Relaxed surfaces of InGa3O6 (P-1)

Miller indices refer to the conventional cell with roughly a = 6.4 Å, b = 6.6 Å, c = 6.8 Å, alpha = 72.1°, beta = 61.9°, gamma = 75.9°. A slab's termination, or an adsorbate's site, needn't be the most stable one. Unless it was free, the lattice is the bulk crystal's, which may come from another functional.

A (010) slab (12 Ga, 4 In and 24 O atoms), relaxed in r2SCAN+rVV10:
40
Lattice="6.2778 0 0 -3.1349 5.8795 0 0 0 24.7443" pbc="T T F"
O 1.508 4.644 7.243
O 1.74 1.364 7.283
O 4.594 1.372 7.275
O -1.448 4.647 7.274
In 0.023 0.1 7.464
Ga 3.172 0.039 7.589
Ga -1.571 3.01 8.14
Ga 1.627 3.015 8.122
O 0.034 2.936 9.06
O 3.16 3.086 9.203
O 0.054 5.836 9.492
O 0.01 0.12 9.576
Ga 1.615 0.065 10.462
Ga 4.721 0.069 10.546
In 0.045 2.905 11.175
Ga 3.161 2.964 11.195
O 1.739 1.656 11.343
O 4.606 1.695 11.358
O -1.611 4.336 11.372
O 1.681 4.34 11.454
O 3.107 3.146 13.29
O 0.121 3.15 13.373
O 0.182 5.79 13.386
O 3.049 5.83 13.401
Ga 1.627 4.521 13.549
In -1.535 4.58 13.569
Ga 3.202 1.537 14.199
Ga 0.03 1.541 14.282
O 1.635 1.486 15.168
O 4.734 1.649 15.253
O 1.628 4.399 15.541
O -1.524 4.55 15.684
Ga 0.081 4.476 16.604
Ga 3.16 4.47 16.622
Ga 4.75 1.567 17.155
In 1.622 1.506 17.281
O -0.095 0.242 17.461
O 3.329 0.234 17.47
O -0.042 2.839 17.47
O 3.28 2.842 17.502

A (010) slab (18 Ga, 6 In and 36 O atoms), relaxed in r2SCAN+rVV10 with the first 22 atoms held:
60
Lattice="6.2778 0 0 -3.1349 5.8795 0 0 0 30.849" pbc="T T F"
O 1.666 4.345 11.47
O 3.121 3.141 13.275
O 0.106 3.151 13.394
O 0.189 5.825 13.441
O 3.044 5.875 13.432
In -1.539 4.63 13.518
Ga 1.631 4.552 13.518
Ga 3.218 1.571 14.269
Ga 0.009 1.566 14.367
O 1.638 1.524 15.219
O 4.725 1.681 15.365
O 1.656 4.38 15.484
O -1.535 4.537 15.63
Ga 0.094 4.495 16.482
Ga 3.163 4.49 16.58
In 1.642 1.432 17.331
Ga 4.75 1.509 17.331
O -0.085 0.236 17.408
O 3.337 0.186 17.417
O -0.003 2.911 17.455
O 3.26 2.92 17.574
O 4.715 1.716 19.379
O 1.499 4.629 7.235
O 1.732 1.353 7.285
O 4.588 1.363 7.276
O -1.453 4.632 7.273
In 0.015 0.085 7.449
Ga 3.167 0.028 7.577
Ga 1.617 3.004 8.13
Ga -1.575 2.998 8.152
O 0.029 2.928 9.076
O 3.151 3.081 9.21
O 0.052 5.824 9.477
O 0.001 0.104 9.56
Ga 1.61 0.061 10.433
Ga 4.715 0.059 10.527
In 0.04 2.883 11.202
Ga 3.158 2.944 11.208
O 1.735 1.643 11.329
O 4.601 1.681 11.341
O -1.612 4.337 11.356
O 1.716 1.724 19.493
O -1.631 4.418 19.52
O 1.78 4.38 19.508
Ga 3.223 3.117 19.641
In 0.063 3.179 19.647
Ga 4.801 0.123 20.322
Ga 1.628 0.121 20.416
O 3.237 0.078 21.289
O 0.052 0.237 21.372
O 3.23 2.981 21.639
O 0.074 3.133 21.773
Ga -1.514 3.057 22.719
Ga 1.678 3.063 22.697
Ga 0.072 0.154 23.273
In 3.223 0.097 23.4
O 1.556 1.429 23.576
O 4.882 1.432 23.614
O -1.629 4.708 23.564
O 1.793 4.698 23.573
